Relaxed crystal structures

CuInZrTe4 (P4/nmm), relaxed in r2SCAN+rVV10:
{"group": "P4/nmm", "origin": 2, "cell": {"a": 5.312, "c": 12.64}, "sites": [["Cu", "2c", 0.25, 0.25, 0.3359], ["In", "2c", 0.25, 0.25, 0.5466], ["Zr", "2a", 0.75, 0.25, 0], ["Te", "2c", 0.25, 0.25, 0.1305], ["Te", "2c", 0.25, 0.25, 0.8772], ["Te", "4f", 0.75, 0.25, 0.3468]]}

CuInZrTe4 (P4122), relaxed in r2SCAN+rVV10:
{"group": "P4_122", "cell": {"a": 8.42, "c": 11.602}, "sites": [["In", "4a", 0, 0.2341, 0], ["Zr", "4b", 0.5, 0.2771, 0], ["Cu", "4c", 0.2383, 0.2383, 0.375], ["Te", "8d", 0.9891, 0.2651, 0.2506], ["Te", "8d", 0.492, 0.2505, 0.2476]]}

CuInZrTe4 (Cmcm), relaxed in r2SCAN+rVV10:
{"group": "Cmcm", "cell": {"a": 7.861, "b": 12.604, "c": 8.572}, "sites": [["Zr", "4a", 0, 0, 0], ["In", "4c", 0, 0.3413, 0.25], ["Cu", "4c", 0, 0.6496, 0.25], ["Te", "8f", 0, 0.2243, 0.9781], ["Te", "8g", 0.244, 0.5114, 0.25]]}

CuInZrTe4 (P2/m), relaxed in r2SCAN+rVV10:
{"group": "P2/m", "cell": {"a": 7.275, "b": 4.163, "c": 14.04, "beta": 91.21}, "sites": [["Zr", "1a", 0, 0, 0], ["Zr", "1e", 0.5, 0.5, 0], ["Te", "2m", 0.3268, 0, 0.8802], ["Te", "2n", 0.8283, 0.5, 0.8799], ["Te", "2m", 0.6222, 0, 0.654], ["Te", "2n", 0.1907, 0.5, 0.6284], ["In", "2n", 0.8227, 0.5, 0.578], ["Cu", "2m", 0.3346, 0, 0.5395]]}

CuInZrTe4 (Pm), relaxed in r2SCAN+rVV10:
{"group": "Pm", "cell": {"a": 15.485, "b": 4.174, "c": 6.517, "beta": 89.68}, "sites": [["Zr", "1a", 0, 0, 0], ["Zr", "1b", 0.2229, 0.5, 0.0203], ["Te", "1b", 0.0775, 0.5, 0.2695], ["Te", "1a", 0.1676, 0, 0.7504], ["Te", "1a", 0.3012, 0, 0.2632], ["Te", "1b", 0.4152, 0.5, 0.8233], ["Te", "1a", 0.5711, 0, 0.2568], ["Te", "1b", 0.6998, 0.5, 0.819], ["Te", "1a", 0.8502, 0, 0.2564], ["Te", "1b", 0.9502, 0.5, 0.7244], ["In", "1a", 0.4365, 0, 0.5433], ["Cu", "1b", 0.5576, 0.5, 1.0286], ["In", "1a", 0.7098, 0, 0.5348], ["Cu", "1b", 0.8463, 0.5, 0.0244]]}

CuInZrTe4 (Cm), relaxed in r2SCAN+rVV10:
{"group": "Cm", "cell": {"a": 171.199, "b": 4.189, "c": 6.467, "beta": 90.28}, "sites": [["Zr", "2a", 0, 0, 0], ["Zr", "2a", 0.5204, 0, 0.0051], ["Zr", "2a", 0.0406, 0, -0.0018], ["Zr", "2a", 0.5608, 0, -0.0077], ["Zr", "2a", 0.0809, 0, -0.0133], ["Zr", "2a", 0.601, 0, -0.0192], ["Zr", "2a", 0.1211, 0, -0.026], ["Zr", "2a", 0.6411, 0, -0.0338], ["Zr", "2a", 0.1609, 0, -0.0419], ["Zr", "2a", 0.6807, 0, -0.0442], ["Zr", "2a", 0.2004, 0, -0.0247], ["Te", "2a", 0.5072, 0, 0.2682], ["Te", "2a", 0.0275, 0, 0.2684], ["Te", "2a", 0.5475, 0, 0.2622], ["Te", "2a", 0.0676, 0, 0.2562], ["Te", "2a", 0.5877, 0, 0.2506], ["Te", "2a", 0.1078, 0, 0.2447], ["Te", "2a", 0.6278, 0, 0.2382], ["Te", "2a", 0.1478, 0, 0.2312], ["Te", "2a", 0.6677, 0, 0.2255], ["Te", "2a", 0.1873, 0, 0.2282], ["Te", "2a", 0.7072, 0, 0.2235], ["Te", "2a", 0.4952, 0, 0.7246], ["Te", "2a", 0.0142, 0, 0.7413], ["Te", "2a", 0.5342, 0, 0.7355], ["Te", "2a", 0.0543, 0, 0.7293], ["Te", "2a", 0.5744, 0, 0.7234], ["Te", "2a", 0.0945, 0, 0.7174], ["Te", "2a", 0.6145, 0, 0.7106], ["Te", "2a", 0.1345, 0, 0.7028], ["Te", "2a", 0.6545, 0, 0.6942], ["Te", "2a", 0.1746, 0, 0.689], ["Te", "2a", 0.6953, 0, 0.7006], ["Te", "2a", 0.2178, 0, 0.787], ["Te", "2a", 0.2437, 0, 0.7859], ["Te", "2a", 0.2693, 0, 0.7876], ["Te", "2a", 0.2949, 0, 0.7901], ["Te", "2a", 0.3203, 0, 0.793], ["Te", "2a", 0.3458, 0, 0.796], ["Te", "2a", 0.3712, 0, 0.799], ["Te", "2a", 0.3967, 0, 0.8021], ["Te", "2a", 0.4221, 0, 0.8051], ["Te", "2a", 0.4474, 0, 0.8079], ["Te", "2a", 0.4728, 0, 0.8147], ["In", "2a", 0.7195, 0, 0.5063], ["In", "2a", 0.7444, 0, 0.4993], ["In", "2a", 0.7696, 0, 0.501], ["In", "2a", 0.795, 0, 0.5035], ["In", "2a", 0.8204, 0, 0.5064], ["In", "2a", 0.8459, 0, 0.5094], ["In", "2a", 0.8713, 0, 0.5125], ["In", "2a", 0.8968, 0, 0.5155], ["In", "2a", 0.9222, 0, 0.5185], ["In", "2a", 0.9478, 0, 0.521], ["In", "2a", 0.9733, 0, 0.5285], ["Cu", "2a", 0.2308, 0, -0.0056], ["Cu", "2a", 0.2565, 0, -0.0046], ["Cu", "2a", 0.2821, 0, -0.0014], ["Cu", "2a", 0.3076, 0, 0.0017], ["Cu", "2a", 0.3331, 0, 0.0049], ["Cu", "2a", 0.3585, 0, 0.008], ["Cu", "2a", 0.384, 0, 0.0112], ["Cu", "2a", 0.4094, 0, 0.0145], ["Cu", "2a", 0.4348, 0, 0.0179], ["Cu", "2a", 0.4601, 0, 0.0209], ["Cu", "2a", 0.4859, 0, 0.0275], ["Te", "2a", 0.7317, 0, 0.2225], ["Te", "2a", 0.7569, 0, 0.2241], ["Te", "2a", 0.7823, 0, 0.2271], ["Te", "2a", 0.8077, 0, 0.2301], ["Te", "2a", 0.8331, 0, 0.2331], ["Te", "2a", 0.8585, 0, 0.2363], ["Te", "2a", 0.884, 0, 0.2394], ["Te", "2a", 0.9094, 0, 0.2426], ["Te", "2a", 0.9349, 0, 0.2459], ["Te", "2a", 0.9605, 0, 0.2491], ["Te", "2a", 0.9862, 0, 0.2596]]}

CuInZrTe4 (Pc), relaxed in r2SCAN+rVV10:
{"group": "Pc", "cell": {"a": 6.753, "b": 8.73, "c": 7.111, "beta": 87.51}, "sites": [["Zr", "2a", 0.99, 0.108, 0.25], ["In", "2a", 0.4076, 0.6065, 0.8709], ["Cu", "2a", 0.6739, 0.1084, 0.5624], ["Te", "2a", 0.2764, 0.1121, 0.5486], ["Te", "2a", 0.2806, 0.6757, 0.5199], ["Te", "2a", 0.7758, 0.1421, 0.9124], ["Te", "2a", 0.8099, 0.6326, 0.9346]]}

CuInZrTe4 (P3m1), relaxed in r2SCAN+rVV10:
{"group": "P3m1", "cell": {"a": 4.188, "c": 14.153}, "sites": [["Zr", "1a", 0, 0, 0], ["Te", "1c", "2/3", "1/3", 0.8821], ["Te", "1b", "1/3", "2/3", 0.1199], ["Cu", "1b", "1/3", "2/3", 0.3052], ["Te", "1c", "2/3", "1/3", 0.3496], ["In", "1c", "2/3", "1/3", 0.543], ["Te", "1a", 0, 0, 0.6435]]}

CuInZrTe4 (Pm), relaxed in r2SCAN+rVV10:
{"group": "Pm", "cell": {"a": 15.701, "b": 4.195, "c": 6.747, "beta": 97.74}, "sites": [["Zr", "1a", 0, 0, 0], ["Zr", "1b", -0.0015, 0.5, 0.512], ["Te", "1a", 0.1128, 0, 0.3767], ["Te", "1b", 0.1094, 0.5, 0.8821], ["Te", "1a", 0.8901, 0, 0.6267], ["Te", "1b", 0.8846, 0.5, 0.1254], ["Cu", "1a", 0.2841, 0, 0.497], ["Te", "1b", 0.2955, 0.5, 0.7038], ["Te", "1a", 0.4107, 0, 0.2899], ["In", "1b", 0.4281, 0.5, 1.0177], ["Te", "1b", 0.5646, 0.5, 0.7751], ["Cu", "1a", 0.5455, 0, 0.5517], ["Te", "1a", 0.6792, 0, 0.37], ["In", "1b", 0.6936, 0.5, 0.1093]]}

CuInZrTe4 (C2/m), relaxed in r2SCAN+rVV10:
{"group": "C2/m", "cell": {"a": 14.668, "b": 8.468, "c": 27.815, "beta": 95.02}, "sites": [["Cu", "4i", 0.1729, 0, 0.0379], ["Cu", "4i", 0.288, 0, 0.7305], ["Cu", "8j", 0.0389, 0.2492, 0.7306], ["In", "4i", 0.0617, 0, 0.387], ["In", "4i", 0.4353, 0, 0.6101], ["In", "8j", 0.1842, 0.2461, 0.6128], ["Zr", "4i", 0.028, 0, 0.1121], ["Zr", "4i", 0.1291, 0, 0.7736], ["Zr", "8j", 0.2361, 0.2641, 0.8879], ["Te", "4i", 0.0582, 0, 0.2886], ["Te", "4i", 0.0935, 0, 0.5604], ["Te", "4i", 0.1572, 0, 0.9429], ["Te", "4i", 0.196, 0, 0.1768], ["Te", "4i", 0.3053, 0, 0.8273], ["Te", "4i", 0.348, 0, 0.0585], ["Te", "4i", 0.4044, 0, 0.4382], ["Te", "4i", 0.4516, 0, 0.7085], ["Te", "8j", 0.0544, 0.251, 0.8273], ["Te", "8j", 0.0906, 0.2574, 0.0585], ["Te", "8j", 0.157, 0.2472, 0.4379], ["Te", "8j", 0.2072, 0.2653, 0.7112]]}
